Relaxed structures: P63/mmc Ru(0001) on P63/mmc Ti2GaC(0001)

4 cells of Ru(0001) on 3 of Ti2GaC(0001), with [2-1-10] along [1-100]; the film is strained by −1.7% and −1.7% in the plane and +0.9% along its normal. The learned potential PET-MAD placed the film on the substrate, for up to three pairs of terminations. DFT then relaxed up to 6 Å on each side of the interface, with the rest of the substrate held and the rest of the film rigid, and the same atoms of each slab alone.

The interface (C6Ga6Ru24Ti12), relaxed in r2SCAN+rVV10:
48
Lattice="0 5.3077 0 -4.5966 -2.6538 0 0 0 38.4" pbc="T T F"
Ga -4.595 -0.885 7.214
Ga -3.063 1.769 7.214
Ga -1.531 4.423 7.214
Ti -3.066 -1.769 9.34
Ti -1.534 0.885 9.34
Ti -0.002 3.539 9.34
C -3.067 -0.001 10.496
C -0.002 -0.001 10.496
C -1.534 2.653 10.496
Ti -1.535 -0.884 11.637
Ti -3.067 1.769 11.637
Ti -0.002 1.769 11.637
Ga -3.064 -1.769 13.795
Ga -1.532 0.885 13.795
Ga 0 3.538 13.795
Ti -4.592 -0.889 15.976
Ti -3.059 1.765 15.97
Ti -1.526 4.42 15.98
C -3.057 -0.022 17.104
C -0.013 0.003 17.102
C -1.513 2.661 17.103
Ti -4.542 0.899 18.296
Ti -1.567 0.912 18.294
Ti -3.066 3.481 18.296
Ru -3.078 -0.798 20.579
Ru -0.711 0.38 20.576
Ru -3.07 1.765 20.571
Ru -0.877 3.074 20.575
Ru -3.841 -2.203 22.725
Ru -1.552 -0.882 22.716
Ru -3.86 0.448 22.726
Ru -1.545 1.761 22.726
Ru -3.085 -0.883 24.848
Ru -0.782 0.442 24.85
Ru -3.084 1.768 24.836
Ru -0.789 3.094 24.846
Ru -3.845 -2.205 27.002
Ru -1.547 -0.878 27.002
Ru -3.845 0.449 27.002
Ru -1.547 1.776 27.002
Ru -3.078 -0.879 29.166
Ru -0.779 0.448 29.166
Ru -3.078 1.775 29.166
Ru -0.779 3.102 29.166
Ru -3.845 -2.207 31.24
Ru -1.546 -0.881 31.24
Ru -3.845 0.446 31.24
Ru -1.546 1.773 31.24

The strained slab of P63/mmc Ru(0001) alone (Ru24), relaxed in r2SCAN+rVV10:
24
Lattice="0 5.3077 0 -4.5966 -2.6538 0 0 0 24" pbc="T T F"
Ru -3.068 -0.899 6.715
Ru -0.77 0.428 6.715
Ru -3.068 1.755 6.715
Ru -0.77 3.082 6.715
Ru -3.833 0.43 8.774
Ru -1.535 1.757 8.774
Ru -3.833 3.084 8.774
Ru -1.535 4.411 8.774
Ru -3.069 -0.901 10.917
Ru -0.771 0.426 10.917
Ru -3.069 1.753 10.917
Ru -0.771 3.08 10.917
Ru -3.834 0.429 13.067
Ru -1.536 1.756 13.067
Ru -3.834 3.083 13.067
Ru -1.536 4.41 13.067
Ru -3.066 -0.899 15.232
Ru -0.768 0.428 15.232
Ru -3.066 1.755 15.232
Ru -0.768 3.082 15.232
Ru -3.833 0.426 17.305
Ru -1.535 1.753 17.305
Ru -3.833 3.08 17.305
Ru -1.535 4.407 17.305
